Relaxed structures: GaAs0.625Sb0.375/GaSb on GaAs0.375Sb0.625(001)

Each layer is strained to the substrate's lattice, and an alloy is one quasirandom cell.

Bulk GaAs0.625Sb0.375, strained in its (001) plane (GaAs0.625Sb0.375), relaxed in r2SCAN+rVV10:
{"group": "Pm", "cell": {"a": 8.396, "b": 8.396, "c": 11.438, "beta": 90.0}, "sites": [["As", "1a", 0.2449, 0, 0.9428], ["As", "1a", 0.2478, 0, 0.4328], ["As", "1a", 0.7539, 0, 0.4328], ["As", "1b", 0.2451, 0.5, 0.4323], ["As", "2c", 0.0032, 0.2462, 0.1926], ["As", "2c", 0.0052, 0.2464, 0.6825], ["As", "2c", 0.4965, 0.2464, 0.1918], ["Ga", "1a", 0.0022, 0, 0.5576], ["Ga", "1a", 0.0108, 0, 0.0715], ["Ga", "1a", 0.4873, 0, 0.0673], ["Ga", "1a", 0.5005, 0, 0.545], ["Ga", "1b", 0.0009, 0.5, 0.0805], ["Ga", "1b", 0.0119, 0.5, 0.5655], ["Ga", "1b", 0.4844, 0.5, 0.5538], ["Ga", "1b", 0.4993, 0.5, 0.0755], ["Ga", "2c", 0.2387, 0.2367, 0.815], ["Ga", "2c", 0.2481, 0.2489, 0.3142], ["Ga", "2c", 0.7514, 0.2377, 0.3068], ["Ga", "2c", 0.7632, 0.2498, 0.8052], ["Sb", "1a", 0.7532, 0, 0.9412], ["Sb", "1b", 0.246, 0.5, 0.9417], ["Sb", "1b", 0.7514, 0.5, 0.4339], ["Sb", "1b", 0.7545, 0.5, 0.9418], ["Sb", "2c", 0.4967, 0.2461, 0.6837]]}

A superlattice of the two layers (17 As, 48 Ga and 31 Sb atoms), relaxed in r2SCAN:
96
Lattice="8.3962 0 0 0 8.3962 0 0 0 35.9339" pbc="T T T"
Ga 0 0.023 0.778
Ga 4.198 0 0.811
Ga 0 4.173 0.813
Ga 4.198 4.201 0.844
As 2.082 0.012 2.152
As 6.314 0.012 2.152
As 2.083 4.186 2.202
As 6.313 4.186 2.202
Ga 2.018 6.321 3.515
Ga 6.378 6.322 3.515
Ga 2.091 2.074 3.567
Ga 6.305 2.074 3.567
As 0 2.074 4.935
As 4.198 2.051 4.936
As 0 6.338 4.94
Sb 4.198 6.318 4.992
Ga 0 4.202 6.23
Ga 4.198 4.06 6.341
Ga 0 0.02 6.384
Ga 4.198 0.109 6.488
As 2.066 0.047 7.825
As 6.33 0.047 7.825
Sb 2.064 4.168 7.834
Sb 6.332 4.168 7.834
Ga 2.097 6.41 9.234
Ga 6.299 6.41 9.234
Ga 1.986 2.002 9.349
Ga 6.41 2.002 9.349
As 0 2.048 10.817
Sb 4.198 2.058 10.808
Sb 0 6.328 10.799
Sb 4.198 6.34 10.808
Ga 0 4.088 12.235
Ga 0 0.091 12.313
Ga 4.198 4.191 12.333
Ga 4.198 0.006 12.419
As 2.063 0.027 13.718
As 6.333 0.027 13.718
As 2.065 4.165 13.661
As 6.332 4.165 13.661
Ga 1.987 6.284 15.003
Ga 6.409 6.284 15.003
Ga 2.091 2.108 15.099
Ga 6.306 2.108 15.099
Sb 4.198 6.287 16.441
As 0 2.106 16.472
As 4.198 2.107 16.465
As 0 6.285 16.47
Ga 0 0.005 17.834
Ga 4.198 0.093 17.898
Ga 4.198 4.104 17.915
Ga 0 4.188 17.851
Sb 2.084 0.018 19.443
Sb 6.312 0.018 19.443
Sb 2.084 4.179 19.455
Sb 6.313 4.179 19.455
Ga 2.076 2.096 21.04
Ga 6.32 2.096 21.04
Ga 2.101 6.299 20.999
Ga 6.295 6.299 20.999
Sb 0 2.097 22.628
Sb 4.198 2.096 22.586
Sb 0 6.298 22.577
Sb 4.198 6.298 22.579
Ga 0 4.211 24.171
Ga 4.198 4.199 24.157
Ga 0 8.382 24.174
Ga 4.198 8.393 24.16
Sb 2.102 4.201 25.739
Sb 6.294 4.201 25.739
Sb 2.102 8.392 25.74
Sb 6.294 8.392 25.74
Ga 2.099 2.098 27.311
Ga 6.297 2.098 27.311
Ga 2.1 6.297 27.315
Ga 6.296 6.297 27.315
Sb 0 2.097 28.886
Sb 4.198 2.097 28.886
Sb 0 6.298 28.887
Sb 4.198 6.298 28.883
Ga 0 0 30.464
Ga 0 4.198 30.458
Ga 4.198 4.201 30.452
Ga 4.198 8.392 30.458
Sb 2.103 4.202 32.025
Sb 6.293 4.202 32.025
Sb 2.103 8.392 32.035
Sb 6.293 8.392 32.035
Ga 2.112 2.104 33.595
Ga 6.284 2.104 33.595
Ga 2.098 6.292 33.612
Ga 6.298 6.292 33.612
Sb 0 2.108 35.137
Sb 4.198 2.109 35.185
Sb 0 6.288 35.183
Sb 4.198 6.29 35.184
